Relaxed structures from a DFT study of these cases:
- a 2-atom Al cluster on bare ZrN(100)
- a single Al adatom on bare ZrN(100)
- a 3-atom Al cluster on bare ZrN(100)
- a 4-atom Al cluster on bare ZrN(100)
- a 5-atom Al cluster on bare ZrN(100)
- a 6-atom Al cluster on bare ZrN(100)

They can include metastable forms and reference structures, such as a clean host or a free molecule. Learned potentials proposed many of the starting structures, and made any amorphous part.

A slab (AlN52Zr52), relaxed in r2SCAN+rVV10 with the first 52 atoms held:
105
Lattice="11.6696 0 0 0 11.6696 0 0 0 25.4" pbc="T T F"
N 0 0 2
Zr 2.244 0.449 2
N 4.488 0.898 2
Zr 6.732 1.346 2
N 8.977 1.795 2
Zr 11.221 2.244 2
N 1.795 2.693 2
Zr 4.04 3.142 2
N 6.284 3.591 2
Zr 8.528 4.04 2
N 10.772 4.488 2
Zr 1.346 4.937 2
N 3.591 5.386 2
Zr 5.835 5.835 2
N 8.079 6.284 2
Zr 10.323 6.732 2
N 0.898 7.181 2
Zr 3.142 7.63 2
N 5.386 8.079 2
Zr 7.63 8.528 2
N 9.874 8.977 2
Zr 0.449 9.425 2
N 2.693 9.874 2
Zr 4.937 10.323 2
N 7.181 10.772 2
Zr 9.425 11.221 2
Zr 0 0 4.289
N 2.244 0.449 4.289
Zr 4.488 0.898 4.289
N 6.732 1.346 4.289
Zr 8.977 1.795 4.289
N 11.221 2.244 4.289
Zr 1.795 2.693 4.289
N 4.04 3.142 4.289
Zr 6.284 3.591 4.289
N 8.528 4.04 4.289
Zr 10.772 4.488 4.289
N 1.346 4.937 4.289
Zr 3.591 5.386 4.289
N 5.835 5.835 4.289
Zr 8.079 6.284 4.289
N 10.323 6.732 4.289
Zr 0.898 7.181 4.289
N 3.142 7.63 4.289
Zr 5.386 8.079 4.289
N 7.63 8.528 4.289
Zr 9.874 8.977 4.289
N 0.449 9.425 4.289
Zr 2.693 9.874 4.289
N 4.937 10.323 4.289
Zr 7.181 10.772 4.289
N 9.425 11.221 4.289
Zr 2.244 0.449 6.632
Zr 6.729 1.344 6.575
N 8.982 1.798 6.609
Zr 11.227 2.241 6.568
Zr 4.036 3.136 6.567
N 6.277 3.59 6.609
Zr 8.525 4.039 6.579
N 10.773 4.481 6.609
Zr 1.349 4.933 6.575
N 3.594 5.381 6.609
Zr 5.835 5.838 6.579
N 8.079 6.284 6.601
Zr 10.323 6.73 6.579
N 0.895 7.186 6.609
Zr 3.14 7.634 6.575
N 5.385 8.086 6.609
Zr 7.633 8.528 6.579
N 9.881 8.977 6.609
Zr 0.452 9.431 6.567
Zr 4.931 10.326 6.567
N 7.176 10.769 6.609
Zr 9.429 11.223 6.575
N 0.004 0.001 6.656
N 4.484 0.897 6.656
N 1.796 2.689 6.656
N 2.692 9.878 6.656
N 2.244 0.449 8.766
Zr 8.965 1.801 8.776
N 11.193 2.259 8.843
N 4.054 3.169 8.843
Zr 6.292 3.603 8.776
Zr 10.759 4.496 8.776
Zr 3.596 5.398 8.776
Zr 8.079 6.284 8.777
Zr 0.892 7.17 8.776
Zr 5.399 8.071 8.776
Zr 9.867 8.964 8.776
N 0.434 9.398 8.843
N 4.965 10.309 8.843
Zr 7.193 10.766 8.776
Zr 4.525 0.903 8.883
N 6.727 1.347 8.933
Zr 1.79 2.73 8.883
N 8.531 4.041 8.927
N 1.346 4.932 8.933
N 5.836 5.832 8.927
N 10.322 6.735 8.927
N 3.143 7.636 8.933
N 7.627 8.527 8.927
Zr 2.699 9.837 8.883
N 9.431 11.22 8.933
Zr 11.633 11.664 8.883
Al 2.244 0.449 10.729

A slab (AlN52Zr52), relaxed in RPBE with the first 52 atoms held:
105
Lattice="11.6696 0 0 0 11.6696 0 0 0 25.4" pbc="T T F"
N 0 0 2
Zr 2.244 0.449 2
N 4.488 0.898 2
Zr 6.732 1.346 2
N 8.977 1.795 2
Zr 11.221 2.244 2
N 1.795 2.693 2
Zr 4.04 3.142 2
N 6.284 3.591 2
Zr 8.528 4.04 2
N 10.772 4.488 2
Zr 1.346 4.937 2
N 3.591 5.386 2
Zr 5.835 5.835 2
N 8.079 6.284 2
Zr 10.323 6.732 2
N 0.898 7.181 2
Zr 3.142 7.63 2
N 5.386 8.079 2
Zr 7.63 8.528 2
N 9.874 8.977 2
Zr 0.449 9.425 2
N 2.693 9.874 2
Zr 4.937 10.323 2
N 7.181 10.772 2
Zr 9.425 11.221 2
Zr 0 0 4.289
N 2.244 0.449 4.289
Zr 4.488 0.898 4.289
N 6.732 1.346 4.289
Zr 8.977 1.795 4.289
N 11.221 2.244 4.289
Zr 1.795 2.693 4.289
N 4.04 3.142 4.289
Zr 6.284 3.591 4.289
N 8.528 4.04 4.289
Zr 10.772 4.488 4.289
N 1.346 4.937 4.289
Zr 3.591 5.386 4.289
N 5.835 5.835 4.289
Zr 8.079 6.284 4.289
N 10.323 6.732 4.289
Zr 0.898 7.181 4.289
N 3.142 7.63 4.289
Zr 5.386 8.079 4.289
N 7.63 8.528 4.289
Zr 9.874 8.977 4.289
N 0.449 9.425 4.289
Zr 2.693 9.874 4.289
N 4.937 10.323 4.289
Zr 7.181 10.772 4.289
N 9.425 11.221 4.289
Zr 6.729 1.345 6.615
N 8.981 1.799 6.637
Zr 11.225 2.242 6.609
Zr 4.037 3.137 6.608
N 6.278 3.59 6.638
Zr 8.525 4.039 6.619
N 10.772 4.483 6.638
Zr 1.349 4.934 6.615
N 3.594 5.382 6.637
Zr 5.835 5.837 6.619
N 8.079 6.284 6.632
Zr 10.323 6.73 6.619
N 0.894 7.186 6.637
Zr 3.14 7.633 6.616
N 5.386 8.084 6.638
Zr 7.633 8.528 6.619
N 9.88 8.977 6.638
Zr 0.451 9.43 6.608
Zr 4.933 10.325 6.608
N 7.177 10.769 6.637
Zr 9.428 11.223 6.616
N 0.003 0 6.686
Zr 2.244 0.449 6.677
N 4.485 0.897 6.686
N 1.796 2.69 6.686
N 2.693 9.878 6.686
N 2.244 0.449 8.843
Zr 8.965 1.801 8.831
Zr 6.292 3.603 8.832
Zr 10.759 4.497 8.832
Zr 3.596 5.398 8.831
Zr 8.079 6.284 8.834
Zr 0.892 7.17 8.831
Zr 5.399 8.071 8.832
Zr 9.866 8.964 8.832
Zr 7.193 10.766 8.831
Zr 4.528 0.904 8.935
N 11.195 2.258 8.928
Zr 1.789 2.733 8.935
N 4.054 3.167 8.927
N 0.435 9.4 8.928
Zr 2.699 9.834 8.934
N 4.963 10.309 8.928
Zr 11.63 11.663 8.935
N 6.729 1.347 9.016
N 8.53 4.042 9.006
N 1.346 4.934 9.016
N 5.837 5.832 9.006
N 10.321 6.735 9.006
N 3.143 7.633 9.016
N 7.627 8.526 9.006
N 9.429 11.22 9.016
Al 2.244 0.449 10.836

A slab (AlN52Zr52), relaxed in PBEsol with the first 52 atoms held:
105
Lattice="11.6696 0 0 0 11.6696 0 0 0 25.4" pbc="T T F"
N 0 0 2
Zr 2.244 0.449 2
N 4.488 0.898 2
Zr 6.732 1.346 2
N 8.977 1.795 2
Zr 11.221 2.244 2
N 1.795 2.693 2
Zr 4.04 3.142 2
N 6.284 3.591 2
Zr 8.528 4.04 2
N 10.772 4.488 2
Zr 1.346 4.937 2
N 3.591 5.386 2
Zr 5.835 5.835 2
N 8.079 6.284 2
Zr 10.323 6.732 2
N 0.898 7.181 2
Zr 3.142 7.63 2
N 5.386 8.079 2
Zr 7.63 8.528 2
N 9.874 8.977 2
Zr 0.449 9.425 2
N 2.693 9.874 2
Zr 4.937 10.323 2
N 7.181 10.772 2
Zr 9.425 11.221 2
Zr 0 0 4.289
N 2.244 0.449 4.289
Zr 4.488 0.898 4.289
N 6.732 1.346 4.289
Zr 8.977 1.795 4.289
N 11.221 2.244 4.289
Zr 1.795 2.693 4.289
N 4.04 3.142 4.289
Zr 6.284 3.591 4.289
N 8.528 4.04 4.289
Zr 10.772 4.488 4.289
N 1.346 4.937 4.289
Zr 3.591 5.386 4.289
N 5.835 5.835 4.289
Zr 8.079 6.284 4.289
N 10.323 6.732 4.289
Zr 0.898 7.181 4.289
N 3.142 7.63 4.289
Zr 5.386 8.079 4.289
N 7.63 8.528 4.289
Zr 9.874 8.977 4.289
N 0.449 9.425 4.289
Zr 2.693 9.874 4.289
N 4.937 10.323 4.289
Zr 7.181 10.772 4.289
N 9.425 11.221 4.289
Zr 11.226 2.242 6.549
Zr 4.037 3.136 6.549
Zr 0.452 9.431 6.549
Zr 4.932 10.326 6.549
N 0.002 0.001 6.617
Zr 2.244 0.449 6.611
N 4.487 0.897 6.617
Zr 6.73 1.345 6.553
N 8.98 1.799 6.579
N 1.796 2.691 6.617
N 6.279 3.591 6.581
Zr 8.526 4.04 6.554
N 10.772 4.484 6.581
Zr 1.349 4.934 6.553
N 3.594 5.382 6.579
Zr 5.835 5.837 6.554
N 8.079 6.284 6.576
Zr 10.323 6.731 6.554
N 0.894 7.185 6.579
Zr 3.14 7.633 6.553
N 5.386 8.084 6.581
Zr 7.632 8.528 6.554
N 9.879 8.977 6.581
N 2.692 9.876 6.617
N 7.177 10.769 6.579
Zr 9.428 11.223 6.553
N 2.244 0.449 8.75
Zr 8.967 1.801 8.729
Zr 6.289 3.602 8.729
Zr 10.761 4.494 8.729
Zr 3.596 5.396 8.729
Zr 8.079 6.284 8.729
Zr 0.892 7.172 8.729
Zr 5.397 8.073 8.729
Zr 9.869 8.966 8.729
Zr 7.191 10.766 8.729
Zr 4.531 0.904 8.81
N 11.193 2.26 8.824
Zr 1.789 2.735 8.81
N 4.055 3.17 8.824
N 0.433 9.397 8.824
Zr 2.7 9.832 8.81
N 4.965 10.308 8.824
Zr 11.627 11.663 8.81
N 6.73 1.348 8.888
N 8.53 4.042 8.881
N 1.345 4.935 8.888
N 5.838 5.833 8.881
N 10.32 6.734 8.881
N 3.143 7.633 8.888
N 7.628 8.525 8.881
N 9.428 11.219 8.888
Al 2.244 0.449 10.69

A slab (Al2N52Zr52), relaxed in r2SCAN+rVV10 with the first 52 atoms held:
106
Lattice="11.6696 0 0 0 11.6696 0 0 0 25.4" pbc="T T F"
N 0 0 2
Zr 2.244 0.449 2
N 4.488 0.898 2
Zr 6.732 1.346 2
N 8.977 1.795 2
Zr 11.221 2.244 2
N 1.795 2.693 2
Zr 4.04 3.142 2
N 6.284 3.591 2
Zr 8.528 4.04 2
N 10.772 4.488 2
Zr 1.346 4.937 2
N 3.591 5.386 2
Zr 5.835 5.835 2
N 8.079 6.284 2
Zr 10.323 6.732 2
N 0.898 7.181 2
Zr 3.142 7.63 2
N 5.386 8.079 2
Zr 7.63 8.528 2
N 9.874 8.977 2
Zr 0.449 9.425 2
N 2.693 9.874 2
Zr 4.937 10.323 2
N 7.181 10.772 2
Zr 9.425 11.221 2
Zr 0 0 4.289
N 2.244 0.449 4.289
Zr 4.488 0.898 4.289
N 6.732 1.346 4.289
Zr 8.977 1.795 4.289
N 11.221 2.244 4.289
Zr 1.795 2.693 4.289
N 4.04 3.142 4.289
Zr 6.284 3.591 4.289
N 8.528 4.04 4.289
Zr 10.772 4.488 4.289
N 1.346 4.937 4.289
Zr 3.591 5.386 4.289
N 5.835 5.835 4.289
Zr 8.079 6.284 4.289
N 10.323 6.732 4.289
Zr 0.898 7.181 4.289
N 3.142 7.63 4.289
Zr 5.386 8.079 4.289
N 7.63 8.528 4.289
Zr 9.874 8.977 4.289
N 0.449 9.425 4.289
Zr 2.693 9.874 4.289
N 4.937 10.323 4.289
Zr 7.181 10.772 4.289
N 9.425 11.221 4.289
Zr 2.239 0.447 6.562
N 4.492 0.897 6.604
Zr 6.751 1.345 6.573
Zr 11.226 2.251 6.621
N 1.798 2.689 6.626
Zr 4.036 3.142 6.564
N 6.284 3.591 6.611
Zr 8.531 4.039 6.564
N 10.769 4.492 6.626
Zr 1.341 4.93 6.621
Zr 5.816 5.837 6.574
N 8.075 6.284 6.604
Zr 10.329 6.734 6.562
Zr 3.13 7.614 6.575
N 5.373 8.076 6.607
Zr 7.624 8.533 6.575
N 9.872 8.983 6.615
Zr 0.449 9.425 6.577
N 2.696 9.868 6.615
Zr 4.943 10.318 6.575
N 7.194 10.775 6.607
Zr 9.437 11.237 6.575
N 0.002 0.006 6.662
N 8.988 1.803 6.664
N 3.579 5.379 6.664
N 0.896 7.176 6.662
Zr 4.528 0.874 8.765
N 11.244 2.277 8.776
Zr 6.284 3.591 8.776
N 1.323 4.904 8.776
Zr 8.039 6.307 8.766
Zr 5.384 8.085 8.777
Zr 9.861 8.977 8.779
Zr 2.706 9.874 8.779
Zr 7.183 10.766 8.777
N 2.293 0.425 8.859
N 6.752 1.346 8.934
Zr 8.951 1.799 8.886
Zr 1.884 2.63 8.872
N 4.076 3.114 8.86
N 8.492 4.068 8.86
Zr 10.683 4.551 8.872
Zr 3.616 5.382 8.886
N 5.816 5.836 8.934
N 10.274 6.756 8.859
Zr 0.883 7.213 8.884
N 3.143 7.63 8.87
N 7.624 8.54 8.926
N 0.449 9.425 8.947
N 4.944 10.311 8.926
N 9.424 11.22 8.87
Zr 0.015 11.637 8.884
Al 11.305 2.368 10.75
Al 1.262 4.813 10.75

A slab (Al2N52Zr52), relaxed in RPBE with the first 52 atoms held:
106
Lattice="11.6696 0 0 0 11.6696 0 0 0 25.4" pbc="T T F"
N 0 0 2
Zr 2.244 0.449 2
N 4.488 0.898 2
Zr 6.732 1.346 2
N 8.977 1.795 2
Zr 11.221 2.244 2
N 1.795 2.693 2
Zr 4.04 3.142 2
N 6.284 3.591 2
Zr 8.528 4.04 2
N 10.772 4.488 2
Zr 1.346 4.937 2
N 3.591 5.386 2
Zr 5.835 5.835 2
N 8.079 6.284 2
Zr 10.323 6.732 2
N 0.898 7.181 2
Zr 3.142 7.63 2
N 5.386 8.079 2
Zr 7.63 8.528 2
N 9.874 8.977 2
Zr 0.449 9.425 2
N 2.693 9.874 2
Zr 4.937 10.323 2
N 7.181 10.772 2
Zr 9.425 11.221 2
Zr 0 0 4.289
N 2.244 0.449 4.289
Zr 4.488 0.898 4.289
N 6.732 1.346 4.289
Zr 8.977 1.795 4.289
N 11.221 2.244 4.289
Zr 1.795 2.693 4.289
N 4.04 3.142 4.289
Zr 6.284 3.591 4.289
N 8.528 4.04 4.289
Zr 10.772 4.488 4.289
N 1.346 4.937 4.289
Zr 3.591 5.386 4.289
N 5.835 5.835 4.289
Zr 8.079 6.284 4.289
N 10.323 6.732 4.289
Zr 0.898 7.181 4.289
N 3.142 7.63 4.289
Zr 5.386 8.079 4.289
N 7.63 8.528 4.289
Zr 9.874 8.977 4.289
N 0.449 9.425 4.289
Zr 2.693 9.874 4.289
N 4.937 10.323 4.289
Zr 7.181 10.772 4.289
N 9.425 11.221 4.289
Zr 2.24 0.448 6.604
N 4.492 0.896 6.63
Zr 6.748 1.345 6.613
Zr 4.037 3.142 6.605
N 6.284 3.591 6.637
Zr 8.53 4.04 6.605
Zr 5.819 5.837 6.613
N 8.075 6.286 6.63
Zr 10.327 6.734 6.604
Zr 3.132 7.617 6.617
N 5.376 8.076 6.636
Zr 7.625 8.533 6.614
N 9.872 8.982 6.641
Zr 0.449 9.425 6.617
N 2.695 9.869 6.641
Zr 4.942 10.318 6.614
N 7.191 10.775 6.636
Zr 9.436 11.234 6.617
N 0.002 0.006 6.689
N 8.987 1.801 6.691
Zr 11.226 2.251 6.665
N 1.797 2.69 6.655
N 10.771 4.491 6.655
Zr 1.341 4.931 6.665
N 3.581 5.38 6.691
N 0.896 7.176 6.69
Zr 4.526 0.875 8.82
N 11.242 2.275 8.85
Zr 6.284 3.591 8.83
N 1.325 4.907 8.849
Zr 8.041 6.306 8.82
Zr 5.384 8.085 8.833
Zr 9.861 8.977 8.833
Zr 2.706 9.874 8.833
Zr 7.183 10.766 8.833
N 2.289 0.426 8.945
Zr 8.949 1.797 8.937
Zr 1.883 2.631 8.925
N 4.074 3.115 8.946
N 8.493 4.066 8.946
Zr 10.684 4.55 8.925
Zr 3.618 5.384 8.937
N 10.278 6.756 8.945
Zr 0.884 7.215 8.936
Zr 0.013 11.636 8.935
N 6.749 1.345 9.016
N 5.818 5.837 9.016
N 3.144 7.632 8.955
N 7.623 8.539 9.004
N 0.449 9.425 9.031
N 4.944 10.312 9.004
N 9.423 11.219 8.955
Al 11.304 2.365 10.861
Al 1.263 4.814 10.861

A slab (Al2N52Zr52), relaxed in PBEsol with the first 52 atoms held:
106
Lattice="11.6696 0 0 0 11.6696 0 0 0 25.4" pbc="T T F"
N 0 0 2
Zr 2.244 0.449 2
N 4.488 0.898 2
Zr 6.732 1.346 2
N 8.977 1.795 2
Zr 11.221 2.244 2
N 1.795 2.693 2
Zr 4.04 3.142 2
N 6.284 3.591 2
Zr 8.528 4.04 2
N 10.772 4.488 2
Zr 1.346 4.937 2
N 3.591 5.386 2
Zr 5.835 5.835 2
N 8.079 6.284 2
Zr 10.323 6.732 2
N 0.898 7.181 2
Zr 3.142 7.63 2
N 5.386 8.079 2
Zr 7.63 8.528 2
N 9.874 8.977 2
Zr 0.449 9.425 2
N 2.693 9.874 2
Zr 4.937 10.323 2
N 7.181 10.772 2
Zr 9.425 11.221 2
Zr 0 0 4.289
N 2.244 0.449 4.289
Zr 4.488 0.898 4.289
N 6.732 1.346 4.289
Zr 8.977 1.795 4.289
N 11.221 2.244 4.289
Zr 1.795 2.693 4.289
N 4.04 3.142 4.289
Zr 6.284 3.591 4.289
N 8.528 4.04 4.289
Zr 10.772 4.488 4.289
N 1.346 4.937 4.289
Zr 3.591 5.386 4.289
N 5.835 5.835 4.289
Zr 8.079 6.284 4.289
N 10.323 6.732 4.289
Zr 0.898 7.181 4.289
N 3.142 7.63 4.289
Zr 5.386 8.079 4.289
N 7.63 8.528 4.289
Zr 9.874 8.977 4.289
N 0.449 9.425 4.289
Zr 2.693 9.874 4.289
N 4.937 10.323 4.289
Zr 7.181 10.772 4.289
N 9.425 11.221 4.289
Zr 2.239 0.447 6.546
Zr 4.037 3.142 6.546
Zr 8.531 4.039 6.546
Zr 10.328 6.734 6.546
Zr 7.625 8.533 6.55
Zr 4.942 10.318 6.55
N 0.002 0.004 6.623
N 4.493 0.895 6.575
Zr 6.748 1.345 6.551
N 8.985 1.802 6.625
Zr 11.226 2.252 6.599
N 1.797 2.689 6.591
N 6.284 3.591 6.579
N 10.77 4.492 6.591
Zr 1.341 4.93 6.599
N 3.582 5.38 6.625
Zr 5.819 5.836 6.551
N 8.074 6.286 6.575
N 0.896 7.177 6.623
Zr 3.132 7.616 6.555
N 5.377 8.077 6.58
N 9.872 8.982 6.583
Zr 0.449 9.425 6.555
N 2.695 9.868 6.583
N 7.19 10.774 6.58
Zr 9.435 11.235 6.555
Zr 4.523 0.878 8.722
Zr 6.284 3.591 8.729
Zr 8.045 6.304 8.722
Zr 5.382 8.084 8.731
Zr 9.863 8.977 8.731
Zr 2.704 9.874 8.731
Zr 7.185 10.767 8.731
N 2.29 0.424 8.836
Zr 8.949 1.798 8.818
N 11.243 2.277 8.753
Zr 1.886 2.629 8.803
N 4.075 3.115 8.836
N 8.492 4.066 8.836
Zr 10.681 4.552 8.803
N 1.324 4.905 8.753
Zr 3.619 5.383 8.818
N 10.277 6.757 8.836
Zr 0.884 7.215 8.817
N 3.145 7.633 8.842
N 9.422 11.218 8.842
Zr 0.014 11.635 8.817
N 6.748 1.343 8.887
N 5.819 5.838 8.887
N 7.622 8.539 8.878
N 0.449 9.425 8.899
N 4.945 10.312 8.878
Al 11.311 2.376 10.714
Al 1.256 4.805 10.714

A slab (Al3N52Zr52), relaxed in r2SCAN+rVV10 with the first 52 atoms held:
107
Lattice="11.6696 0 0 0 11.6696 0 0 0 25.4" pbc="T T F"
N 0 0 2
Zr 2.244 0.449 2
N 4.488 0.898 2
Zr 6.732 1.346 2
N 8.977 1.795 2
Zr 11.221 2.244 2
N 1.795 2.693 2
Zr 4.04 3.142 2
N 6.284 3.591 2
Zr 8.528 4.04 2
N 10.772 4.488 2
Zr 1.346 4.937 2
N 3.591 5.386 2
Zr 5.835 5.835 2
N 8.079 6.284 2
Zr 10.323 6.732 2
N 0.898 7.181 2
Zr 3.142 7.63 2
N 5.386 8.079 2
Zr 7.63 8.528 2
N 9.874 8.977 2
Zr 0.449 9.425 2
N 2.693 9.874 2
Zr 4.937 10.323 2
N 7.181 10.772 2
Zr 9.425 11.221 2
Zr 0 0 4.289
N 2.244 0.449 4.289
Zr 4.488 0.898 4.289
N 6.732 1.346 4.289
Zr 8.977 1.795 4.289
N 11.221 2.244 4.289
Zr 1.795 2.693 4.289
N 4.04 3.142 4.289
Zr 6.284 3.591 4.289
N 8.528 4.04 4.289
Zr 10.772 4.488 4.289
N 1.346 4.937 4.289
Zr 3.591 5.386 4.289
N 5.835 5.835 4.289
Zr 8.079 6.284 4.289
N 10.323 6.732 4.289
Zr 0.898 7.181 4.289
N 3.142 7.63 4.289
Zr 5.386 8.079 4.289
N 7.63 8.528 4.289
Zr 9.874 8.977 4.289
N 0.449 9.425 4.289
Zr 2.693 9.874 4.289
N 4.937 10.323 4.289
Zr 7.181 10.772 4.289
N 9.425 11.221 4.289
Zr 2.265 0.443 6.569
Zr 6.745 1.361 6.632
N 8.98 1.791 6.639
Zr 11.219 2.239 6.562
N 1.804 2.692 6.609
Zr 4.054 3.14 6.56
N 6.288 3.598 6.637
Zr 8.528 4.04 6.613
N 10.768 4.481 6.638
Zr 1.332 4.939 6.56
N 3.582 5.386 6.609
Zr 5.837 5.84 6.562
N 8.075 6.288 6.639
Zr 10.31 6.718 6.632
Zr 3.12 7.636 6.569
N 5.378 8.093 6.612
Zr 7.631 8.538 6.567
Zr 0.442 9.402 6.57
N 2.693 9.874 6.614
Zr 4.944 10.346 6.57
Zr 9.424 11.21 6.568
N 0.008 11.655 6.612
N 4.504 0.909 6.658
N 0.882 7.17 6.658
N 9.872 8.967 6.663
N 7.183 10.782 6.663
N 6.76 1.393 8.791
Zr 1.819 2.677 8.767
N 8.528 4.04 8.772
Zr 3.567 5.402 8.767
N 10.296 6.686 8.791
Zr 5.35 8.096 8.77
Zr 2.693 9.874 8.779
Zr 0.036 11.652 8.77
N 2.27 0.437 8.932
Zr 4.473 0.907 8.883
Zr 9.069 1.74 8.889
N 11.281 2.204 8.871
N 4.017 3.171 8.861
Zr 6.211 3.662 8.886
Zr 10.845 4.417 8.886
N 1.369 4.907 8.861
N 5.774 5.875 8.871
Zr 7.987 6.339 8.889
Zr 0.913 7.171 8.883
N 3.116 7.642 8.932
N 7.58 8.554 8.878
Zr 9.868 8.992 8.883
N 0.458 9.418 8.872
N 4.928 10.33 8.872
Zr 7.188 10.757 8.883
N 9.475 11.195 8.878
Al 8.528 4.039 10.738
Al 6.809 1.461 10.77
Al 10.247 6.618 10.77

A slab (Al3N52Zr52), relaxed in r2SCAN+rVV10 with the first 52 atoms held:
107
Lattice="11.6696 0 0 0 11.6696 0 0 0 25.4" pbc="T T F"
N 0 0 2
Zr 2.244 0.449 2
N 4.488 0.898 2
Zr 6.732 1.346 2
N 8.977 1.795 2
Zr 11.221 2.244 2
N 1.795 2.693 2
Zr 4.04 3.142 2
N 6.284 3.591 2
Zr 8.528 4.04 2
N 10.772 4.488 2
Zr 1.346 4.937 2
N 3.591 5.386 2
Zr 5.835 5.835 2
N 8.079 6.284 2
Zr 10.323 6.732 2
N 0.898 7.181 2
Zr 3.142 7.63 2
N 5.386 8.079 2
Zr 7.63 8.528 2
N 9.874 8.977 2
Zr 0.449 9.425 2
N 2.693 9.874 2
Zr 4.937 10.323 2
N 7.181 10.772 2
Zr 9.425 11.221 2
Zr 0 0 4.289
N 2.244 0.449 4.289
Zr 4.488 0.898 4.289
N 6.732 1.346 4.289
Zr 8.977 1.795 4.289
N 11.221 2.244 4.289
Zr 1.795 2.693 4.289
N 4.04 3.142 4.289
Zr 6.284 3.591 4.289
N 8.528 4.04 4.289
Zr 10.772 4.488 4.289
N 1.346 4.937 4.289
Zr 3.591 5.386 4.289
N 5.835 5.835 4.289
Zr 8.079 6.284 4.289
N 10.323 6.732 4.289
Zr 0.898 7.181 4.289
N 3.142 7.63 4.289
Zr 5.386 8.079 4.289
N 7.63 8.528 4.289
Zr 9.874 8.977 4.289
N 0.449 9.425 4.289
Zr 2.693 9.874 4.289
N 4.937 10.323 4.289
Zr 7.181 10.772 4.289
N 9.425 11.221 4.289
Zr 2.252 0.459 6.57
Zr 6.72 1.351 6.568
N 8.979 1.793 6.611
Zr 11.23 2.245 6.56
N 1.796 2.697 6.643
Zr 4.038 3.147 6.608
N 6.286 3.592 6.646
Zr 8.534 4.04 6.564
Zr 1.352 4.939 6.615
N 3.591 5.397 6.602
Zr 5.833 5.833 6.617
Zr 10.319 6.721 6.569
Zr 3.143 7.641 6.551
Zr 7.624 8.516 6.566
N 9.867 8.962 6.613
Zr 0.445 9.412 6.57
N 2.691 9.879 6.616
Zr 4.938 10.332 6.578
N 7.181 10.77 6.614
Zr 9.425 11.211 6.573
N 0.004 11.667 6.604
N 4.485 0.909 6.668
N 10.778 4.483 6.661
N 8.077 6.277 6.665
N 0.897 7.176 6.658
N 5.385 8.083 6.658
Zr 8.999 1.764 8.768
N 4.033 3.192 8.779
N 1.357 4.923 8.772
N 5.832 5.824 8.773
N 3.125 7.689 8.813
Zr 9.87 8.981 8.777
Zr 2.684 9.883 8.78
Zr 7.189 10.778 8.779
Zr 11.657 11.64 8.768
N 2.228 0.434 8.881
Zr 4.494 0.873 8.887
N 6.757 1.333 8.88
N 11.214 2.194 8.858
Zr 1.75 2.626 8.887
Zr 6.358 3.546 8.887
N 8.565 4.008 8.872
Zr 10.757 4.463 8.883
Zr 3.567 5.51 8.861
Zr 8.1 6.277 8.887
N 10.301 6.734 8.877
Zr 0.878 7.214 8.88
Zr 5.384 8.13 8.879
N 7.641 8.539 8.861
N 0.441 9.418 8.936
N 9.423 11.204 8.927
N 4.938 10.337 8.951
Al 4.001 3.359 10.756
Al 1.412 4.894 10.757
Al 5.789 5.778 10.755

A slab (Al3N52Zr52), relaxed in RPBE with the first 52 atoms held:
107
Lattice="11.6696 0 0 0 11.6696 0 0 0 25.4" pbc="T T F"
N 0 0 2
Zr 2.244 0.449 2
N 4.488 0.898 2
Zr 6.732 1.346 2
N 8.977 1.795 2
Zr 11.221 2.244 2
N 1.795 2.693 2
Zr 4.04 3.142 2
N 6.284 3.591 2
Zr 8.528 4.04 2
N 10.772 4.488 2
Zr 1.346 4.937 2
N 3.591 5.386 2
Zr 5.835 5.835 2
N 8.079 6.284 2
Zr 10.323 6.732 2
N 0.898 7.181 2
Zr 3.142 7.63 2
N 5.386 8.079 2
Zr 7.63 8.528 2
N 9.874 8.977 2
Zr 0.449 9.425 2
N 2.693 9.874 2
Zr 4.937 10.323 2
N 7.181 10.772 2
Zr 9.425 11.221 2
Zr 0 0 4.289
N 2.244 0.449 4.289
Zr 4.488 0.898 4.289
N 6.732 1.346 4.289
Zr 8.977 1.795 4.289
N 11.221 2.244 4.289
Zr 1.795 2.693 4.289
N 4.04 3.142 4.289
Zr 6.284 3.591 4.289
N 8.528 4.04 4.289
Zr 10.772 4.488 4.289
N 1.346 4.937 4.289
Zr 3.591 5.386 4.289
N 5.835 5.835 4.289
Zr 8.079 6.284 4.289
N 10.323 6.732 4.289
Zr 0.898 7.181 4.289
N 3.142 7.63 4.289
Zr 5.386 8.079 4.289
N 7.63 8.528 4.289
Zr 9.874 8.977 4.289
N 0.449 9.425 4.289
Zr 2.693 9.874 4.289
N 4.937 10.323 4.289
Zr 7.181 10.772 4.289
N 9.425 11.221 4.289
Zr 2.251 0.458 6.612
Zr 6.722 1.351 6.61
N 8.98 1.793 6.636
Zr 11.23 2.244 6.601
Zr 8.533 4.039 6.605
N 3.591 5.394 6.631
Zr 10.319 6.723 6.609
Zr 3.143 7.64 6.592
Zr 7.626 8.518 6.606
N 9.868 8.964 6.638
Zr 0.445 9.414 6.61
N 2.692 9.878 6.641
Zr 4.939 10.331 6.617
N 7.181 10.771 6.64
Zr 9.425 11.212 6.611
N 0.002 11.667 6.63
N 4.486 0.907 6.694
N 1.796 2.698 6.672
Zr 4.038 3.146 6.65
N 6.285 3.593 6.675
N 10.777 4.484 6.689
Zr 1.351 4.939 6.659
Zr 5.833 5.833 6.661
N 8.077 6.278 6.692
N 0.897 7.178 6.685
N 5.386 8.082 6.684
Zr 8.998 1.766 8.821
N 4.034 3.186 8.849
Zr 9.869 8.981 8.832
Zr 2.685 9.882 8.833
Zr 7.19 10.778 8.834
Zr 11.658 11.641 8.822
Zr 4.494 0.87 8.938
N 11.214 2.198 8.943
Zr 1.751 2.624 8.942
Zr 6.357 3.544 8.941
Zr 10.755 4.466 8.935
N 1.357 4.926 8.85
Zr 3.568 5.504 8.909
N 5.831 5.825 8.851
Zr 8.1 6.28 8.938
Zr 0.877 7.218 8.93
N 3.127 7.686 8.898
Zr 5.386 8.132 8.93
N 7.641 8.54 8.944
N 2.229 0.434 8.966
N 6.755 1.333 8.965
N 8.561 4.01 8.959
N 10.302 6.736 8.962
N 0.441 9.421 9.017
N 4.938 10.337 9.034
N 9.423 11.205 9.003
Al 3.999 3.361 10.864
Al 1.414 4.894 10.871
Al 5.786 5.777 10.871
